Relaxed point defects in In2CdGeN4 (Pmn21)

Each is one defect in a periodic cell, named by the atoms that it adds and removes. Nearby atoms may have rearranged, and its site needn't be the most stable one. Unless it was free, the lattice is the bulk crystal's, which may come from another functional.

N in place of one Cd atom (Cd7Ge8In16N33, charge +3), loosely relaxed in r2SCAN+rVV10:
64
Lattice="6.9743 5.8587 -5.5674 6.9743 -5.8587 -5.5674 -6.9743 5.8587 -5.5674" pbc="T T T"
N 7 5.075 -14.46
In 5.242 3.949 -13.949
In 8.671 3.908 -13.849
N 1.982 3.97 -11.883
N 5.051 3.957 -11.804
N 2.028 9.762 -11.808
N 10.453 0.688 -11.712
N 3.467 0.785 -11.69
N 8.899 3.807 -11.73
N 3.49 6.613 -11.681
In 1.683 2.003 -11.162
Ge 3.475 4.798 -11.16
Cd 7.022 4.878 -11.141
In 1.766 7.741 -11.136
In 8.812 1.781 -11.02
In 5.044 2.02 -10.988
N 10.481 -1.149 -9.287
N 3.497 4.684 -9.306
N 3.452 -1.153 -9.218
N -1.544 1.839 -9.019
N 1.523 1.902 -9.026
N 0.058 5.058 -8.987
N -1.562 7.732 -8.964
N 1.532 7.739 -8.953
N 6.933 -0.718 -8.906
N 5.407 1.919 -8.926
N 8.484 1.895 -8.943
N 6.97 5.113 -8.899
In -1.656 3.896 -8.71
Ge -0.017 6.835 -8.633
In 8.657 -1.864 -8.493
In 5.28 -1.89 -8.38
Cd 10.453 0.902 -8.368
Ge 0.017 1.012 -8.377
In 8.679 3.946 -8.376
Cd 3.483 6.742 -8.374
Cd 3.445 0.965 -8.291
Ge 6.944 1.018 -8.323
In 1.774 3.925 -8.303
In 5.248 3.978 -8.316
N 6.98 -4.768 -6.485
N 0.02 1.112 -6.512
N 6.96 1.174 -6.448
N -0.104 6.565 -6.323
N 4.999 -1.956 -6.2
N 1.982 3.933 -6.218
N 5.061 3.925 -6.187
N -1.2 4.475 -6.197
N -0.604 5.468 -6.163
N 3.424 0.692 -6.071
Cd 6.994 -0.961 -5.753
In 5.198 -4.024 -5.636
Ge 3.455 -1.099 -5.571
In 5.151 1.878 -5.599
In 1.729 1.959 -5.564
Ge 3.486 4.755 -5.582
Cd 6.948 4.896 -5.572
In -1.687 1.617 -5.475
Ge -3.805 5.011 -5.402
N 3.48 -1.166 -3.688
N -1.548 1.906 -3.403
N 1.522 1.911 -3.425
Cd 3.435 0.927 -2.84
Ge 0.019 1.038 -2.778

N in place of one Cd atom (Cd7Ge8In16N33, charge -1), loosely relaxed in r2SCAN+rVV10:
64
Lattice="6.9743 5.8587 -5.5674 6.9743 -5.8587 -5.5674 -6.9743 5.8587 -5.5674" pbc="T T T"
N 6.977 5.106 -14.43
In 5.252 3.953 -13.901
In 8.702 3.952 -13.902
Cd 3.517 6.801 -13.91
N 2.013 3.932 -11.83
N 5.056 3.923 -11.759
N 8.899 3.925 -11.76
N 3.539 0.774 -11.66
N 10.418 0.777 -11.66
N 1.895 9.859 -11.748
N 3.517 6.598 -11.646
In 1.783 1.931 -11.143
In 5.278 1.891 -11.062
In 8.677 1.894 -11.06
Ge 3.501 4.8 -11.127
Cd 6.978 4.946 -11.131
In 1.806 7.8 -11.142
Cd -0.002 10.829 -11.124
N 3.459 -1.132 -9.274
N 10.495 -1.131 -9.274
N 3.487 4.699 -9.263
N 0.002 5.042 -9.124
N -1.522 1.91 -9.002
N 1.531 1.908 -9.002
N -1.531 7.756 -8.962
N 1.54 7.755 -8.966
N 5.439 1.904 -8.93
N 8.518 1.905 -8.928
N 6.977 5.122 -8.875
N 6.977 -0.746 -8.622
Ge 0.005 6.793 -8.576
In 5.25 -1.886 -8.43
In 8.704 -1.885 -8.431
Ge 0.004 1.046 -8.35
Cd 3.509 6.783 -8.366
Cd 3.465 0.94 -8.344
Ge 6.978 1.041 -8.272
In -1.691 3.962 -8.332
In 1.697 3.961 -8.336
In 5.249 3.965 -8.327
In 8.707 3.967 -8.325
N 0.011 6.431 -6.595
N 6.977 -4.675 -6.478
N 0.004 1.143 -6.486
N 6.978 1.235 -6.412
N 4.965 -1.924 -6.262
N -2.11 3.887 -6.277
N 2.093 3.907 -6.272
N 5.075 3.997 -6.183
N 0.009 5.276 -6.18
N 3.462 0.744 -6.079
Cd 6.977 -0.967 -5.799
In 5.198 -3.924 -5.574
Ge 3.478 -1.056 -5.559
In 5.176 1.94 -5.572
In -1.73 1.954 -5.573
In 1.736 1.962 -5.575
Ge -3.506 4.825 -5.575
Ge 3.507 4.83 -5.575
N 3.493 -1.159 -3.696
N -1.533 1.906 -3.429
N 1.538 1.907 -3.43
Cd 3.471 0.924 -2.8
Ge 0.003 1.059 -2.775

N in place of one Cd atom (Cd7Ge8In16N33, charge -3), loosely relaxed in r2SCAN+rVV10:
64
Lattice="6.9743 5.8587 -5.5674 6.9743 -5.8587 -5.5674 -6.9743 5.8587 -5.5674" pbc="T T T"
N 6.958 5.11 -14.403
Cd 3.56 6.781 -13.947
In 5.27 3.851 -13.79
In 8.662 3.898 -13.807
N 7.069 1.738 -12.3
N 1.98 3.949 -11.843
N 1.777 9.772 -11.795
N 10.521 0.743 -11.659
N 5 3.804 -11.69
N 8.976 3.95 -11.685
N 3.519 6.572 -11.69
N 3.328 0.699 -11.639
In 5.406 1.166 -11.183
Cd 6.93 4.803 -11.17
In 1.781 7.725 -11.192
In 8.756 1.831 -11.123
In 1.747 1.975 -11.099
Ge 3.516 4.76 -11.143
N 10.557 -1.162 -9.273
N 3.484 4.704 -9.266
N 3.395 -1.118 -9.212
N 5.47 1.806 -9.066
N 0.13 5.184 -9.067
N -1.515 7.748 -9.077
N 1.622 7.795 -9.087
N 8.546 1.879 -8.982
N -1.499 2.002 -8.954
N 1.516 1.955 -8.95
N 6.99 5.1 -8.893
N 7.003 -0.777 -8.778
In 5.251 -1.867 -8.452
In 8.726 -1.894 -8.456
In 5.263 3.868 -8.472
Cd 3.467 0.967 -8.367
In 8.733 3.945 -8.383
Cd 3.513 6.778 -8.374
Ge 0.072 6.941 -8.44
Ge 6.999 0.997 -8.347
Ge -0.002 1.057 -8.316
In 1.708 4.016 -8.252
In -1.598 4.115 -8.294
Cd -3.45 6.803 -8.324
N 6.969 -4.705 -6.451
N 6.968 1.177 -6.496
N -0.008 1.103 -6.446
N 5.021 -1.887 -6.258
N 5.078 3.961 -6.298
N -1.159 4.898 -6.294
N -2.29 3.872 -6.192
N 2.075 3.908 -6.195
N 3.48 0.764 -6.098
Cd 7.004 -0.939 -5.707
In 1.737 1.939 -5.562
In 5.208 1.938 -5.617
Ge 3.551 4.785 -5.582
In 5.227 -3.889 -5.547
Ge 3.521 -1.02 -5.544
In -1.75 1.914 -5.544
Ge -3.738 4.791 -5.509
Cd 6.908 4.938 -5.53
N 3.545 -1.136 -3.675
N -1.51 1.902 -3.399
N 1.554 1.878 -3.411
Ge 0.017 1.028 -2.753

N in place of one Cd atom (Cd7Ge8In16N33, charge +2, atomic moments summing to 0.7 μB), loosely relaxed in r2SCAN+rVV10:
64
Lattice="6.9743 5.8587 -5.5674 6.9743 -5.8587 -5.5674 -6.9743 5.8587 -5.5674" pbc="T T T"
N 6.997 5.095 -14.484
In 5.267 3.93 -13.966
In 8.67 3.912 -13.88
N 2.008 3.989 -11.881
N 8.891 3.81 -11.751
N 5.071 3.947 -11.813
N 2.096 9.74 -11.821
N 10.446 0.704 -11.715
N 3.428 0.801 -11.675
N 3.532 6.655 -11.659
In 1.687 2.006 -11.153
Ge 3.519 4.826 -11.16
In 8.69 1.728 -11.128
In 5.094 1.97 -11.064
Cd 7.009 4.914 -11.144
In 1.766 7.732 -11.085
N 3.465 -1.16 -9.252
N 10.506 -1.128 -9.295
N 3.501 4.688 -9.306
N 0.067 5.036 -9.054
N -1.549 1.895 -8.986
N 1.522 1.911 -9.019
N 5.411 1.914 -8.972
N 8.487 1.878 -9.013
N -1.567 7.712 -8.98
N 6.985 5.104 -8.885
N 1.473 7.715 -8.901
N 6.95 -0.743 -8.731
In 8.737 -1.911 -8.474
In -1.662 3.963 -8.506
Ge -0.069 6.761 -8.465
In 5.22 -1.931 -8.358
Cd 10.455 0.923 -8.361
Ge 0.004 1.029 -8.379
In 8.707 3.926 -8.396
Cd 3.486 6.757 -8.396
Cd 3.442 0.953 -8.33
Ge 6.952 1.089 -8.332
In 1.757 3.943 -8.305
In 5.246 3.972 -8.332
N 6.958 -4.732 -6.489
N 0.007 1.131 -6.511
N 6.98 1.167 -6.473
N -0.209 6.465 -6.44
N -1.503 4.497 -6.296
N 5.003 -1.952 -6.222
N 2.02 3.918 -6.221
N 5.094 3.926 -6.194
N 3.445 0.679 -6.102
N -0.692 5.376 -5.792
Cd 6.996 -0.971 -5.715
In 5.179 -3.995 -5.583
Ge 3.457 -1.114 -5.576
In -1.677 1.879 -5.55
In 1.755 1.939 -5.592
In 5.17 1.865 -5.586
Ge 3.517 4.767 -5.597
Cd 7.016 4.907 -5.609
Ge -3.613 4.946 -5.484
N 3.492 -1.174 -3.707
N -1.54 1.907 -3.44
N 1.522 1.897 -3.446
Cd 3.438 0.91 -2.829
Ge 0.008 1.038 -2.786

N in place of one Cd atom (Cd7Ge8In16N33, charge +4, atomic moments summing to 0.7 μB), loosely relaxed in r2SCAN+rVV10:
64
Lattice="6.9743 5.8587 -5.5674 6.9743 -5.8587 -5.5674 -6.9743 5.8587 -5.5674" pbc="T T T"
N 6.986 5.075 -14.468
In 5.242 3.944 -13.931
In 8.668 3.913 -13.859
N 1.969 3.961 -11.847
N 5.042 3.951 -11.794
N 2.002 9.765 -11.803
N 10.433 0.713 -11.702
N 3.473 0.773 -11.693
N 8.891 3.832 -11.741
N 3.482 6.611 -11.676
In 1.684 1.976 -11.169
Ge 3.472 4.8 -11.157
Cd 7.004 4.872 -11.144
In 1.761 7.739 -11.134
In 8.801 1.826 -11.011
In 5.042 2.011 -10.985
N 10.471 -1.141 -9.257
N 3.503 4.698 -9.3
N 3.453 -1.158 -9.224
N -1.547 1.846 -9.022
N 1.526 1.888 -9.026
N 0.038 5.066 -8.973
N -1.564 7.736 -8.964
N 1.532 7.74 -8.952
N 6.956 -0.717 -8.938
N 5.411 1.916 -8.925
N 8.487 1.907 -8.937
N 6.967 5.118 -8.901
In -1.676 3.899 -8.69
Ge -0.017 6.846 -8.619
In 5.29 -1.879 -8.396
In 8.657 -1.868 -8.442
Cd 10.451 0.925 -8.353
Ge 0.008 1.012 -8.381
In 1.753 3.925 -8.407
In 8.677 3.957 -8.374
Cd 3.481 6.757 -8.371
Cd 3.454 0.956 -8.303
Ge 6.952 1.018 -8.33
In 5.253 3.976 -8.335
N 6.965 -4.78 -6.48
N 0.008 1.12 -6.515
N 6.959 1.166 -6.454
N 2.147 3.828 -6.299
N -0.093 6.574 -6.335
N 4.993 -1.941 -6.219
N 5.009 3.906 -6.201
N -1.155 4.463 -6.209
N -0.584 5.47 -6.172
N 3.432 0.699 -6.08
Cd 6.979 -0.961 -5.742
In 5.198 -3.996 -5.634
Ge 3.453 -1.095 -5.576
In 5.161 1.86 -5.588
Cd 6.936 4.892 -5.575
In -1.698 1.61 -5.465
In 1.721 1.869 -5.53
Ge 3.539 4.823 -5.524
Ge -3.812 5.002 -5.405
N 3.473 -1.157 -3.695
N -1.55 1.913 -3.398
N 1.52 1.917 -3.41
Cd 3.442 0.925 -2.829
Ge 0.007 1.04 -2.773

N in place of one Cd atom (Cd7Ge8In16N33, charge -2, atomic moments summing to 0.7 μB), loosely relaxed in r2SCAN+rVV10:
64
Lattice="6.9743 5.8587 -5.5674 6.9743 -5.8587 -5.5674 -6.9743 5.8587 -5.5674" pbc="T T T"
N 6.969 5.084 -14.414
Cd 3.534 6.763 -13.949
In 5.267 3.854 -13.809
In 8.664 3.87 -13.807
N 7.06 1.76 -12.298
N 1.968 3.97 -11.849
N 1.852 9.778 -11.811
N 3.362 0.729 -11.651
N 10.509 0.727 -11.67
N 4.991 3.802 -11.693
N 8.985 3.928 -11.683
N 3.536 6.582 -11.685
In 5.346 1.429 -11.168
Cd 6.944 4.796 -11.178
In 1.787 7.731 -11.201
In 8.749 1.81 -11.119
In 1.738 1.984 -11.121
Ge 3.506 4.766 -11.138
N 10.545 -1.169 -9.269
N 3.465 4.703 -9.265
N 3.401 -1.137 -9.212
N -1.536 7.736 -9.07
N 1.602 7.764 -9.096
N 5.453 1.839 -9.03
N -1.505 1.943 -8.964
N 1.514 1.946 -8.972
N 8.532 1.879 -8.978
N 0.067 5.157 -8.994
N 6.979 5.105 -8.905
N 6.978 -0.766 -8.835
In 8.7 -1.882 -8.469
In 5.252 -1.868 -8.417
Cd 3.46 0.959 -8.361
In 5.249 3.897 -8.441
In 8.716 3.946 -8.397
In -1.617 4.016 -8.352
Cd 3.506 6.779 -8.379
Ge 0.049 6.942 -8.427
Ge 0.014 1.026 -8.33
Ge 6.984 0.997 -8.35
Cd -3.476 6.805 -8.348
In 1.705 4.001 -8.243
N 6.972 -4.715 -6.469
N 0.012 1.091 -6.462
N 6.975 1.165 -6.492
N 5.087 3.958 -6.276
N 5.035 -1.905 -6.233
N 2.067 3.899 -6.186
N -2.154 3.974 -6.155
N -1.096 4.929 -6.216
N 3.489 0.745 -6.098
Cd 7.002 -0.935 -5.67
In 5.222 -3.926 -5.563
In -1.723 1.893 -5.565
In 1.754 1.923 -5.563
In 5.21 1.928 -5.617
Ge 3.548 4.775 -5.577
Ge 3.527 -1.036 -5.542
Ge -3.702 4.83 -5.497
Cd 6.943 4.924 -5.546
N 3.546 -1.144 -3.664
N -1.521 1.914 -3.425
N 1.543 1.887 -3.416
Ge 0.007 1.034 -2.771

N in place of one Ge atom (Cd8Ge7In16N33, charge +1), loosely relaxed in r2SCAN+rVV10:
64
Lattice="6.9743 5.8587 -5.5674 6.9743 -5.8587 -5.5674 -6.9743 5.8587 -5.5674" pbc="T T T"
N 6.963 5.494 -14.392
In 5.249 4.085 -13.91
In 8.677 4.087 -13.91
N 6.964 1.134 -12.039
N 1.934 3.88 -11.764
N 5.008 3.977 -11.774
N 8.92 3.976 -11.774
N 1.928 9.832 -11.766
N 3.459 0.762 -11.663
N 10.468 0.761 -11.664
N 3.441 6.588 -11.67
In 5.201 1.923 -11.15
Cd 6.964 4.954 -11.211
In 1.69 1.845 -11.084
In 8.727 1.922 -11.149
Ge 3.447 4.791 -11.127
In 1.738 7.787 -11.119
N 3.494 -1.129 -9.273
N 10.433 -1.129 -9.273
N 3.418 4.66 -9.255
N 5.423 1.903 -8.996
N 8.507 1.902 -8.994
N 6.963 5.086 -8.95
N -1.53 7.871 -8.964
N 1.508 7.873 -8.965
N 6.963 -0.776 -8.858
N -1.26 1.765 -8.876
N 1.239 1.765 -8.874
N -0.01 5.165 -8.924
In 5.233 -1.968 -8.364
In 8.693 -1.966 -8.365
Cd 3.476 0.928 -8.365
Cd 10.46 0.93 -8.366
N -0.011 1.071 -8.366
In 5.229 3.951 -8.358
In 8.696 3.95 -8.358
Cd 3.465 6.803 -8.389
Ge 6.964 1.031 -8.342
In -1.66 3.92 -8.348
In 1.64 3.919 -8.348
Ge -0.01 6.953 -8.338
N -0.011 1.14 -6.843
N 6.964 -4.723 -6.553
N 6.963 1.152 -6.476
N 5.019 -1.979 -6.195
N -1.962 3.939 -6.223
N 1.941 3.937 -6.223
N 5.025 3.972 -6.198
N 3.511 0.729 -6.102
In -1.759 1.867 -5.698
In 1.736 1.866 -5.698
Ge 3.506 -1.068 -5.558
Cd 6.964 -0.939 -5.627
Ge -3.49 4.817 -5.573
Ge 3.469 4.816 -5.573
Cd -0.011 4.922 -5.555
Cd 6.963 4.957 -5.575
In 5.262 -4.014 -5.519
In 5.214 1.927 -5.549
N 3.534 -1.199 -3.686
N -1.536 1.866 -3.539
N 1.513 1.866 -3.538
Cd 3.485 0.945 -2.821
Ge -0.012 1.018 -2.849

N in place of one Ge atom (Cd8Ge7In16N33, charge -1), loosely relaxed in r2SCAN+rVV10:
64
Lattice="6.9743 5.8587 -5.5674 6.9743 -5.8587 -5.5674 -6.9743 5.8587 -5.5674" pbc="T T T"
N 6.836 5.44 -14.335
In 5.194 4 -13.899
In 8.626 4.149 -13.896
N 6.96 1.139 -12.041
N 3.497 0.705 -11.759
N 1.939 3.945 -11.832
N 4.962 3.935 -11.759
N 8.909 3.979 -11.764
N 3.405 6.619 -11.691
N 1.909 9.827 -11.742
N 10.479 0.766 -11.649
Cd 6.915 4.916 -11.168
In 1.813 1.911 -11.064
In 5.177 1.89 -11.14
In 8.724 1.922 -11.145
Ge 3.441 4.833 -11.135
In 1.718 7.785 -11.093
Cd -0.017 10.85 -11.116
N 3.479 -1.156 -9.272
N 10.409 -1.154 -9.288
N 3.508 4.875 -9.269
N 5.5 1.936 -9.012
N 8.52 1.9 -8.995
N 1.787 2 -8.991
N -1.569 7.805 -8.987
N 6.951 -0.76 -8.876
N -0.001 5.148 -8.906
N 6.983 5.091 -8.908
N 1.459 7.915 -8.949
N -1.359 1.681 -8.823
In 8.673 -1.985 -8.409
Cd 10.445 0.914 -8.372
Cd 3.563 0.954 -8.384
In 1.763 3.982 -8.415
In 5.215 3.97 -8.381
Cd 3.454 6.916 -8.357
In 5.232 -1.938 -8.338
N -0.277 0.898 -8.251
Ge 6.989 1.039 -8.344
In -1.633 3.861 -8.324
In 8.703 3.936 -8.334
Ge -0.036 6.94 -8.339
N -0.134 1.042 -6.829
N 7.032 -4.684 -6.526
N 6.954 1.142 -6.475
N 5.02 -1.994 -6.17
N -1.961 3.905 -6.201
N 1.929 3.96 -6.248
N 5.02 3.977 -6.214
N 3.505 0.704 -6.09
In 1.694 1.854 -5.85
Cd 6.978 -0.956 -5.612
In -1.793 1.838 -5.631
In 5.196 1.926 -5.57
Ge -3.49 4.804 -5.577
Ge 3.459 4.811 -5.577
Cd -0.015 4.915 -5.576
In 5.295 -4.033 -5.484
Ge 3.502 -1.085 -5.538
N 3.551 -1.26 -3.674
N 1.496 1.856 -3.629
N -1.521 1.904 -3.481
Cd 3.444 0.908 -2.882
Ge 0.008 1.033 -2.833

N in place of one In atom (Cd8Ge8In15N33, charge +2), loosely relaxed in r2SCAN+rVV10:
64
Lattice="6.9743 5.8587 -5.5674 6.9743 -5.8587 -5.5674 -6.9743 5.8587 -5.5674" pbc="T T T"
N 6.981 5.103 -14.528
In 5.253 3.928 -13.956
In 8.7 3.942 -13.913
N 7.007 1.088 -12.056
N 5.021 3.9 -11.791
N 8.896 3.967 -11.762
N 1.998 9.773 -11.805
N 10.485 0.734 -11.682
N 3.433 6.453 -11.65
N 3.504 0.719 -11.633
N 1.717 3.457 -11.606
In 5.207 1.827 -11.164
In 8.732 1.901 -11.151
Cd 0.143 10.849 -11.197
Cd 6.976 4.945 -11.134
In 1.771 7.758 -11.124
N 1.125 2.352 -11.039
Ge 3.544 4.695 -11.03
N 1.238 2.135 -9.713
N 3.467 -1.159 -9.274
N 10.43 -1.184 -9.249
N 3.532 4.674 -9.205
N -1.633 1.925 -8.997
N 5.501 1.943 -9.011
N 8.527 1.913 -9.008
N -1.505 7.753 -9.009
N 1.564 7.751 -8.983
N 7.009 -0.769 -8.868
N -0.011 5.091 -8.917
N 7.022 5.172 -8.748
Cd 3.58 0.913 -8.518
Ge -0.108 1.021 -8.511
In 5.241 -1.903 -8.402
Cd 10.407 0.888 -8.351
Ge 7.009 1.04 -8.358
In 8.769 3.949 -8.374
In 1.722 3.974 -8.415
Cd 3.511 6.797 -8.373
Ge 0.021 6.891 -8.35
In 8.685 -1.976 -8.322
In 5.309 3.945 -8.288
In -1.756 3.977 -8.315
Cd -3.455 6.805 -8.252
N 0.072 1.177 -6.65
N 7.001 1.127 -6.49
N 4.983 -1.921 -6.265
N 1.998 3.916 -6.286
N 7.275 -4.313 -6.215
N 3.516 0.764 -6.235
N -1.937 3.852 -6.173
N 5.103 4.01 -6.15
Ge 3.474 -1.015 -5.601
Cd 6.821 -0.869 -5.575
In -1.736 1.817 -5.6
In 1.809 1.89 -5.623
In 5.232 1.927 -5.58
Ge -3.461 4.823 -5.584
Ge 3.504 4.801 -5.565
Cd 0.026 4.87 -5.592
In 5.139 -3.906 -5.546
N 3.512 -1.087 -3.739
N 1.621 1.906 -3.493
N -1.464 1.889 -3.387
Ge 0.129 1.126 -2.787

N in place of one In atom (Cd8Ge8In15N33, charge -2), loosely relaxed in r2SCAN+rVV10:
64
Lattice="6.9743 5.8587 -5.5674 6.9743 -5.8587 -5.5674 -6.9743 5.8587 -5.5674" pbc="T T T"
N 6.979 5.121 -14.502
In 5.263 3.961 -13.932
In 8.698 3.97 -13.919
Cd 3.504 6.828 -13.928
N 7.011 1.149 -12.054
N 1.751 3.643 -11.909
N 4.939 3.876 -11.792
N 8.903 3.963 -11.764
N 1.954 9.774 -11.769
N 10.563 0.803 -11.659
N 3.334 6.439 -11.685
N 1.552 2.287 -11.548
In 5.163 1.829 -11.172
In 8.778 1.903 -11.151
Cd 0.149 11.035 -11.202
Ge 3.367 4.637 -11.144
In 1.709 7.743 -11.131
Cd 6.921 4.789 -11.033
N 3.487 -1.177 -9.291
N 10.484 -1.098 -9.254
N 3.449 4.668 -9.285
N -1.505 1.914 -8.967
N 8.514 1.911 -9.005
N 5.467 1.954 -9.028
N -1.517 7.79 -9.016
N 1.543 7.767 -8.986
N 6.942 -0.728 -8.938
N -0.037 5.128 -8.921
N 6.996 5.171 -8.718
In 8.675 -1.923 -8.542
Cd 3.494 0.946 -8.535
In 5.236 -1.906 -8.355
Ge 6.969 1.055 -8.373
In 1.675 3.967 -8.359
Cd 3.476 6.769 -8.351
N 1.559 1.896 -8.323
In 8.728 3.949 -8.339
In -1.746 3.952 -8.311
In 5.233 3.972 -8.324
Ge -0.006 6.916 -8.348
Ge -0.032 1.003 -8.233
N 7.431 -4.179 -6.504
N 6.944 1.131 -6.508
N -0.155 0.933 -6.364
N 4.982 -1.93 -6.226
N 3.547 0.734 -6.164
N -1.951 3.754 -6.171
N 5.1 4.035 -6.173
N 1.98 4.052 -6.192
N -3.317 6.435 -6.248
In 1.739 1.887 -5.902
Ge 3.482 -1.028 -5.573
Cd 6.911 -0.946 -5.621
In 5.201 1.946 -5.586
Ge -3.444 4.759 -5.599
Cd -0.051 4.898 -5.636
Ge 3.528 4.865 -5.556
In 5.365 -3.927 -5.548
In -1.868 1.736 -5.5
N 3.49 -1.151 -3.712
N 1.597 1.932 -3.691
N -1.515 1.887 -3.353
Ge 0.14 1.165 -2.861
Cd 3.451 0.971 -2.817

N in place of one In atom (Cd8Ge8In15N33, charge +3, atomic moments summing to 0.7 μB), loosely relaxed in r2SCAN+rVV10:
64
Lattice="6.9743 5.8587 -5.5674 6.9743 -5.8587 -5.5674 -6.9743 5.8587 -5.5674" pbc="T T T"
N 6.981 5.105 -14.525
In 5.247 3.946 -13.958
In 8.686 3.945 -13.901
N 6.998 1.079 -12.048
N 5.015 3.924 -11.794
N 8.891 3.964 -11.756
N 1.971 9.777 -11.795
N 10.48 0.732 -11.683
N 3.429 6.472 -11.657
N 1.727 3.448 -11.622
Cd 0.103 10.84 -11.188
In 5.28 1.906 -11.126
In 8.738 1.898 -11.147
N 1.14 2.338 -11.055
Cd 6.984 4.962 -11.128
In 1.753 7.746 -11.115
Ge 3.54 4.719 -11.031
N 1.256 2.12 -9.726
N 3.454 -1.119 -9.265
N 10.421 -1.18 -9.249
N 3.525 4.682 -9.21
N -1.627 1.923 -9.008
N 8.518 1.914 -9.006
N 5.49 1.951 -8.994
N -1.505 7.762 -8.99
N 1.557 7.759 -8.975
N 6.993 -0.763 -8.868
N -0.012 5.092 -8.918
N 7.016 5.178 -8.744
Ge -0.105 1.022 -8.515
In 5.238 -1.905 -8.394
Cd 3.631 0.9 -8.405
Cd 10.408 0.896 -8.36
Ge 7.007 1.04 -8.351
In 8.752 3.944 -8.373
In 1.721 3.97 -8.423
Cd 3.503 6.8 -8.369
In 8.674 -1.961 -8.328
In -1.747 3.967 -8.33
In 5.297 3.965 -8.281
Ge 0.019 6.888 -8.346
N 0.064 1.185 -6.654
N 6.989 1.126 -6.486
N 4.979 -1.926 -6.262
N 1.995 3.918 -6.295
N 7.285 -4.333 -6.23
N 3.514 0.76 -6.175
N -1.932 3.865 -6.178
N -3.269 6.467 -6.211
N 5.091 4.005 -6.148
In 5.141 -3.916 -5.554
Ge 3.47 -1.032 -5.585
Cd 6.816 -0.874 -5.575
In -1.735 1.809 -5.601
In 1.794 1.901 -5.632
In 5.236 1.934 -5.563
Ge -3.473 4.723 -5.555
Ge 3.495 4.8 -5.564
Cd 0.043 4.864 -5.583
N 3.506 -1.103 -3.723
N 1.599 1.921 -3.502
N -1.476 1.898 -3.394
Cd 3.496 0.972 -2.819
Ge 0.115 1.132 -2.788

N in place of one In atom (Cd8Ge8In15N33, charge +1, atomic moments summing to 0.7 μB), loosely relaxed in r2SCAN+rVV10:
64
Lattice="6.9743 5.8587 -5.5674 6.9743 -5.8587 -5.5674 -6.9743 5.8587 -5.5674" pbc="T T T"
N 6.978 5.116 -14.519
In 5.254 3.941 -13.951
In 8.697 3.947 -13.921
N 7.016 1.097 -12.054
N 5.012 3.895 -11.786
N 8.885 3.973 -11.768
N 1.998 9.762 -11.806
N 3.538 0.692 -11.661
N 10.501 0.749 -11.672
N 1.711 3.536 -11.565
N 3.418 6.424 -11.649
In 5.215 1.827 -11.161
Cd 0.15 10.877 -11.195
In 8.745 1.907 -11.15
Cd 6.96 4.949 -11.136
In 1.764 7.743 -11.13
N 1.26 2.278 -11.041
Ge 3.48 4.638 -11.045
N 1.358 2.059 -9.653
N 3.469 -1.157 -9.28
N 10.427 -1.18 -9.249
N 3.516 4.667 -9.209
N -1.629 1.925 -9.001
N 5.474 1.93 -9.002
N 8.516 1.913 -9.006
N -1.503 7.767 -9.021
N 1.563 7.752 -8.984
N 7.015 -0.768 -8.873
N -0.026 5.1 -8.9
N 7.019 5.178 -8.752
Cd 3.449 0.975 -8.609
Ge -0.075 1.053 -8.523
In 5.239 -1.89 -8.399
Cd 10.416 0.897 -8.351
Ge 6.991 1.039 -8.356
In 1.7 3.949 -8.423
In 8.759 3.951 -8.375
Cd 3.513 6.786 -8.372
Ge 0.016 6.896 -8.351
In 8.691 -1.97 -8.284
In 5.299 3.948 -8.299
In -1.765 3.972 -8.319
Cd -3.447 6.808 -8.268
N 0.069 1.176 -6.644
N 6.988 1.123 -6.49
N 4.969 -1.894 -6.268
N 3.491 0.779 -6.265
N 2 3.927 -6.285
N 7.277 -4.318 -6.21
N -1.935 3.824 -6.171
N 5.105 4.017 -6.155
In 5.183 -3.883 -5.561
Ge 3.462 -0.997 -5.616
Cd 6.851 -0.901 -5.573
In -1.744 1.784 -5.582
In 1.795 1.903 -5.609
In 5.218 1.924 -5.599
Ge -3.454 4.803 -5.589
Ge 3.508 4.811 -5.565
Cd 0.024 4.868 -5.597
N 3.501 -1.087 -3.749
N 1.622 1.916 -3.475
N -1.452 1.889 -3.364
Ge 0.144 1.128 -2.73

N in place of one In atom (Cd8Ge8In15N33, charge -1, atomic moments summing to 0.7 μB), loosely relaxed in r2SCAN+rVV10:
64
Lattice="6.9743 5.8587 -5.5674 6.9743 -5.8587 -5.5674 -6.9743 5.8587 -5.5674" pbc="T T T"
N 6.984 5.119 -14.511
In 5.272 3.954 -13.932
In 8.707 3.973 -13.93
Cd 3.507 6.818 -13.931
N 7.011 1.137 -12.057
N 1.737 3.64 -11.903
N 4.955 3.871 -11.793
N 8.91 3.966 -11.773
N 1.962 9.77 -11.776
N 10.571 0.8 -11.663
N 3.336 6.432 -11.688
N 1.423 2.33 -11.448
In 5.158 1.817 -11.18
In 8.778 1.904 -11.16
Cd 0.156 11.015 -11.209
Ge 3.382 4.628 -11.149
In 1.718 7.747 -11.129
Cd 6.929 4.798 -11.033
N 3.496 -1.179 -9.3
N 10.495 -1.106 -9.254
N 3.451 4.662 -9.292
N -1.495 1.906 -8.979
N 8.525 1.911 -9.013
N 5.478 1.951 -9.033
N -1.513 7.781 -9.014
N 1.552 7.764 -8.982
N 6.959 -0.736 -8.926
N -0.021 5.118 -8.928
N 6.997 5.169 -8.713
In 8.69 -1.941 -8.534
Cd 3.506 0.941 -8.529
In 5.241 -1.903 -8.364
Ge 6.982 1.052 -8.38
In 1.685 3.951 -8.358
Cd 3.479 6.759 -8.359
Ge 0.002 6.908 -8.354
N 1.573 1.884 -8.285
In -1.737 3.947 -8.326
In 8.734 3.948 -8.345
In 5.237 3.966 -8.334
Ge -0.023 0.998 -8.235
N 7.349 -4.191 -6.496
N 6.957 1.138 -6.513
N -0.173 0.935 -6.366
N 4.993 -1.916 -6.231
N 3.554 0.741 -6.159
N -1.952 3.782 -6.188
N 5.11 4.04 -6.182
N 1.988 4.052 -6.192
N -3.405 6.49 -6.216
In 1.734 1.882 -5.898
Ge 3.488 -1.02 -5.576
Cd 6.904 -0.917 -5.621
In 5.212 1.95 -5.587
Ge -3.452 4.784 -5.608
Cd -0.036 4.891 -5.625
Ge 3.535 4.861 -5.555
In 5.332 -3.904 -5.548
In -1.872 1.755 -5.503
N 3.498 -1.155 -3.715
N 1.595 1.92 -3.691
N -1.521 1.889 -3.354
Ge 0.135 1.166 -2.857
Cd 3.454 0.964 -2.816
